Relaxed surfaces of Cu2BeSiSe2S2 (C2)

Miller indices refer to the conventional cell with roughly a = 11.9 Å, b = 5.2 Å, c = 5.2 Å, beta = 115.4°. A slab's termination, or an adsorbate's site, needn't be the most stable one. Unless it was free, the lattice is the bulk crystal's, which may come from another functional.

A (30-1) slab (5 Be, 10 Cu, 10 S, 10 Se and 5 Si atoms), relaxed in r2SCAN:
40
Lattice="5.144 0 0 0 15.0182 0 0 0 21.8791" pbc="T T F"
Se 4.121 9.392 6.727
S 4.035 1.8 6.891
Se 3.794 5.76 7.2
S 3.727 13.4 7.337
Cu 4.743 11.441 7.63
Be 4.734 0.185 7.729
Cu 4.809 3.67 7.71
Si 4.741 7.663 8.009
Cu 2.827 2.034 8.756
S 1.522 7.546 8.935
Cu 3.046 9.324 8.901
S 1.375 3.876 9.141
Be 2.548 5.599 9.051
Se 1.404 11.321 9.111
Si 2.608 13.283 9.13
Se 1.303 0.155 9.218
Cu 5.104 7.819 10.537
Si 0.179 3.961 10.94
Se 3.881 5.77 10.895
Be 0.045 11.47 10.94
S 3.939 13.209 10.886
Se 3.881 2.151 10.984
S 3.939 9.731 10.993
Cu 5.104 0.103 11.343
S 1.375 4.045 12.739
Se 1.303 7.766 12.661
Si 2.608 9.657 12.749
Be 2.548 2.322 12.828
Se 1.404 11.619 12.769
S 1.522 0.375 12.944
Cu 3.046 13.615 12.978
Cu 2.827 5.887 13.123
Si 4.741 0.259 13.87
Be 4.734 7.737 14.15
Cu 4.809 4.252 14.169
Cu 4.743 11.499 14.249
S 3.727 9.539 14.542
Se 3.794 2.162 14.679
S 4.035 6.122 14.988
Se 4.121 13.547 15.152

A (30-1) slab with CO added as an adsorbate (10 Be, 1 C, 20 Cu, 1 O, 20 S, 20 Se and 10 Si atoms), relaxed in r2SCAN with the first 48 atoms held:
82
Lattice="10.288 0 0 0 15.0182 0 0 0 21.8791" pbc="T T F"
Se 4.121 9.392 5.477
Se 9.265 9.392 5.477
S 4.035 1.8 5.641
S 9.179 1.8 5.641
Se 3.794 5.76 5.95
Se 8.938 5.76 5.95
S 3.727 13.4 6.087
S 8.871 13.4 6.087
Cu 4.743 11.441 6.38
Cu 9.887 11.441 6.38
Be 4.734 0.185 6.479
Be 9.878 0.185 6.479
Cu 4.809 3.67 6.46
Cu 9.953 3.67 6.46
Si 4.741 7.663 6.759
Si 9.885 7.663 6.759
Cu 2.827 2.034 7.506
Cu 7.971 2.034 7.506
S 1.522 7.546 7.685
S 6.666 7.546 7.685
Cu 3.046 9.324 7.651
Cu 8.19 9.324 7.651
Be 2.548 5.599 7.801
Be 7.692 5.599 7.801
S 1.375 3.876 7.891
S 6.519 3.876 7.891
Se 1.404 11.321 7.861
Se 6.548 11.321 7.861
Si 2.608 13.283 7.88
Si 7.752 13.283 7.88
Se 1.303 0.155 7.968
Se 6.447 0.155 7.968
Cu 5.104 7.819 9.287
Cu 10.248 7.819 9.287
Se 3.881 5.77 9.645
Se 9.025 5.77 9.645
S 3.939 13.209 9.636
S 9.083 13.209 9.636
Se 3.881 2.151 9.734
Se 9.025 2.151 9.734
Si 0.179 3.961 9.69
Si 5.323 3.961 9.69
S 3.939 9.731 9.743
S 9.083 9.731 9.743
Be 0.045 11.47 9.69
Be 5.189 11.47 9.69
Cu 5.104 0.103 10.093
Cu 10.248 0.103 10.093
Se 1.305 7.759 11.413
Se 6.465 7.784 11.42
S 1.372 4.039 11.49
S 6.52 4.048 11.49
Si 2.606 9.652 11.493
Si 7.772 9.677 11.507
Se 1.372 11.593 11.54
Se 6.553 11.628 11.518
Be 2.538 2.312 11.577
Be 7.694 2.326 11.583
S 1.519 0.364 11.694
S 6.653 0.388 11.698
Cu 3.026 13.593 11.724
Cu 8.161 13.644 11.697
Cu 2.825 5.88 11.873
Cu 7.973 5.889 11.875
Si 9.879 0.231 12.612
Si 4.727 0.259 12.616
Cu 4.809 4.243 12.921
Cu 9.95 4.232 12.923
Be 4.747 7.735 12.893
Be 9.864 7.728 12.903
Cu 4.746 11.497 12.993
S 3.736 9.535 13.283
S 8.919 9.556 13.278
Se 8.938 2.134 13.433
Se 3.782 2.159 13.43
Cu 0.145 11.305 13.59
S 4.044 6.121 13.733
S 9.181 6.105 13.743
Se 9.273 13.47 13.812
Se 4.11 13.541 13.894
C 1.104 11.082 15.13
O 1.666 11.031 16.113

A (30-1) slab (10 Be, 20 Cu, 20 S, 20 Se and 10 Si atoms), relaxed in r2SCAN with the first 48 atoms held:
80
Lattice="10.288 0 0 0 15.0182 0 0 0 21.8791" pbc="T T F"
Se 4.121 9.392 5.477
Se 9.265 9.392 5.477
S 4.035 1.8 5.641
S 9.179 1.8 5.641
Se 3.794 5.76 5.95
Se 8.938 5.76 5.95
S 3.727 13.4 6.087
S 8.871 13.4 6.087
Cu 4.743 11.441 6.38
Cu 9.887 11.441 6.38
Be 4.734 0.185 6.479
Be 9.878 0.185 6.479
Cu 4.809 3.67 6.46
Cu 9.953 3.67 6.46
Si 4.741 7.663 6.759
Si 9.885 7.663 6.759
Cu 2.827 2.034 7.506
Cu 7.971 2.034 7.506
S 1.522 7.546 7.685
S 6.666 7.546 7.685
Cu 3.046 9.324 7.651
Cu 8.19 9.324 7.651
Be 2.548 5.599 7.801
Be 7.692 5.599 7.801
S 1.375 3.876 7.891
S 6.519 3.876 7.891
Se 1.404 11.321 7.861
Se 6.548 11.321 7.861
Si 2.608 13.283 7.88
Si 7.752 13.283 7.88
Se 1.303 0.155 7.968
Se 6.447 0.155 7.968
Cu 5.104 7.819 9.287
Cu 10.248 7.819 9.287
Se 3.881 5.77 9.645
Se 9.025 5.77 9.645
S 3.939 13.209 9.636
S 9.083 13.209 9.636
Se 3.881 2.151 9.734
Se 9.025 2.151 9.734
Si 0.179 3.961 9.69
Si 5.323 3.961 9.69
S 3.939 9.731 9.743
S 9.083 9.731 9.743
Be 0.045 11.47 9.69
Be 5.189 11.47 9.69
Cu 5.104 0.103 10.093
Cu 10.248 0.103 10.093
Se 1.302 7.768 11.412
Se 6.446 7.768 11.412
S 1.375 4.045 11.489
S 6.519 4.045 11.489
Si 2.607 9.657 11.5
Si 7.751 9.657 11.5
Se 1.404 11.619 11.518
Se 6.549 11.62 11.518
Be 2.547 2.321 11.58
Be 7.691 2.322 11.58
S 1.522 0.375 11.694
S 6.665 0.375 11.694
Cu 3.049 13.615 11.728
Cu 8.194 13.615 11.728
Cu 2.824 5.887 11.872
Cu 7.97 5.887 11.871
Si 4.741 0.26 12.621
Si 9.885 0.261 12.62
Cu 4.809 4.253 12.919
Cu 9.953 4.254 12.918
Be 4.734 7.74 12.901
Be 9.878 7.741 12.901
Cu 4.746 11.498 12.998
Cu 9.89 11.499 13.001
S 3.726 9.541 13.293
S 8.87 9.542 13.293
Se 3.794 2.162 13.428
Se 8.938 2.162 13.429
S 4.035 6.124 13.737
S 9.18 6.124 13.737
Se 4.122 13.547 13.901
Se 9.265 13.549 13.901

A (30-1) slab (10 Be, 20 Cu, 20 S, 20 Se and 10 Si atoms), relaxed in HSE06+D4 with the first 48 atoms held:
80
Lattice="10.288 0 0 0 15.0182 0 0 0 21.8791" pbc="T T F"
Se 4.121 9.392 5.477
Se 9.265 9.392 5.477
S 4.035 1.8 5.641
S 9.179 1.8 5.641
Se 3.794 5.76 5.95
Se 8.938 5.76 5.95
S 3.727 13.4 6.087
S 8.871 13.4 6.087
Cu 4.743 11.441 6.38
Cu 9.887 11.441 6.38
Be 4.734 0.185 6.479
Be 9.878 0.185 6.479
Cu 4.809 3.67 6.46
Cu 9.953 3.67 6.46
Si 4.741 7.663 6.759
Si 9.885 7.663 6.759
Cu 2.827 2.034 7.506
Cu 7.971 2.034 7.506
S 1.522 7.546 7.685
S 6.666 7.546 7.685
Cu 3.046 9.324 7.651
Cu 8.19 9.324 7.651
Be 2.548 5.599 7.801
Be 7.692 5.599 7.801
S 1.375 3.876 7.891
S 6.519 3.876 7.891
Se 1.404 11.321 7.861
Se 6.548 11.321 7.861
Si 2.608 13.283 7.88
Si 7.752 13.283 7.88
Se 1.303 0.155 7.968
Se 6.447 0.155 7.968
Cu 5.104 7.819 9.287
Cu 10.248 7.819 9.287
Se 3.881 5.77 9.645
Se 9.025 5.77 9.645
S 3.939 13.209 9.636
S 9.083 13.209 9.636
Se 3.881 2.151 9.734
Se 9.025 2.151 9.734
Si 0.179 3.961 9.69
Si 5.323 3.961 9.69
S 3.939 9.731 9.743
S 9.083 9.731 9.743
Be 0.045 11.47 9.69
Be 5.189 11.47 9.69
Cu 5.104 0.103 10.093
Cu 10.248 0.103 10.093
Se 1.288 7.798 11.387
Se 6.432 7.798 11.387
Be 2.545 2.332 11.524
Be 7.689 2.332 11.524
S 1.392 4.043 11.451
S 6.536 4.043 11.451
Si 2.593 9.664 11.459
Si 7.737 9.664 11.459
Se 1.398 11.614 11.47
Se 6.542 11.614 11.47
S 1.524 0.415 11.681
S 6.668 0.415 11.681
Cu 2.969 13.586 11.692
Cu 8.113 13.586 11.692
Cu 2.822 5.938 11.862
Cu 7.966 5.938 11.862
Si 4.788 0.333 12.632
Si 9.932 0.333 12.632
Cu 4.856 4.304 12.914
Cu 10 4.304 12.914
Be 4.736 7.79 12.87
Be 9.88 7.79 12.87
Cu 4.75 11.517 12.969
Cu 9.894 11.517 12.969
S 3.697 9.56 13.249
S 8.841 9.56 13.249
Se 3.78 2.194 13.376
Se 8.924 2.194 13.376
S 4.07 6.185 13.717
S 9.214 6.185 13.717
Se 4.129 13.615 13.829
Se 9.273 13.615 13.829

A (30-1) slab with CO added as an adsorbate (10 Be, 1 C, 20 Cu, 1 O, 20 S, 20 Se and 10 Si atoms), relaxed in HSE06+D4 with the first 48 atoms held:
82
Lattice="10.288 0 0 0 15.0182 0 0 0 21.8791" pbc="T T F"
Se 4.121 9.392 5.477
Se 9.265 9.392 5.477
S 4.035 1.8 5.641
S 9.179 1.8 5.641
Se 3.794 5.76 5.95
Se 8.938 5.76 5.95
S 3.727 13.4 6.087
S 8.871 13.4 6.087
Cu 4.743 11.441 6.38
Cu 9.887 11.441 6.38
Be 4.734 0.185 6.479
Be 9.878 0.185 6.479
Cu 4.809 3.67 6.46
Cu 9.953 3.67 6.46
Si 4.741 7.663 6.759
Si 9.885 7.663 6.759
Cu 2.827 2.034 7.506
Cu 7.971 2.034 7.506
S 1.522 7.546 7.685
S 6.666 7.546 7.685
Cu 3.046 9.324 7.651
Cu 8.19 9.324 7.651
Be 2.548 5.599 7.801
Be 7.692 5.599 7.801
S 1.375 3.876 7.891
S 6.519 3.876 7.891
Se 1.404 11.321 7.861
Se 6.548 11.321 7.861
Si 2.608 13.283 7.88
Si 7.752 13.283 7.88
Se 1.303 0.155 7.968
Se 6.447 0.155 7.968
Cu 5.104 7.819 9.287
Cu 10.248 7.819 9.287
Se 3.881 5.77 9.645
Se 9.025 5.77 9.645
S 3.939 13.209 9.636
S 9.083 13.209 9.636
Se 3.881 2.151 9.734
Se 9.025 2.151 9.734
Si 0.179 3.961 9.69
Si 5.323 3.961 9.69
S 3.939 9.731 9.743
S 9.083 9.731 9.743
Be 0.045 11.47 9.69
Be 5.189 11.47 9.69
Cu 5.104 0.103 10.093
Cu 10.248 0.103 10.093
Se 1.288 7.789 11.389
Se 6.451 7.816 11.391
Be 2.539 2.326 11.524
Be 7.691 2.336 11.527
S 1.393 4.04 11.451
S 6.538 4.048 11.451
Si 2.59 9.659 11.451
Si 7.758 9.688 11.468
Se 1.359 11.586 11.488
Se 6.544 11.624 11.473
S 1.525 0.406 11.681
S 6.657 0.427 11.686
Cu 2.933 13.552 11.684
Cu 8.086 13.61 11.665
Cu 2.826 5.939 11.863
Cu 7.968 5.943 11.863
Si 4.776 0.335 12.631
Si 9.928 0.304 12.627
Cu 4.856 4.301 12.913
Cu 9.999 4.287 12.917
Be 4.75 7.789 12.863
Be 9.862 7.776 12.871
Cu 4.742 11.52 12.959
S 3.704 9.558 13.237
S 8.886 9.573 13.239
Se 3.773 2.195 13.379
Se 8.926 2.168 13.378
Cu 0.109 11.327 13.511
S 4.077 6.188 13.715
S 9.211 6.166 13.723
Se 9.285 13.543 13.749
Se 4.112 13.611 13.82
C 1.136 11.145 15.063
O 1.76 11.144 15.999
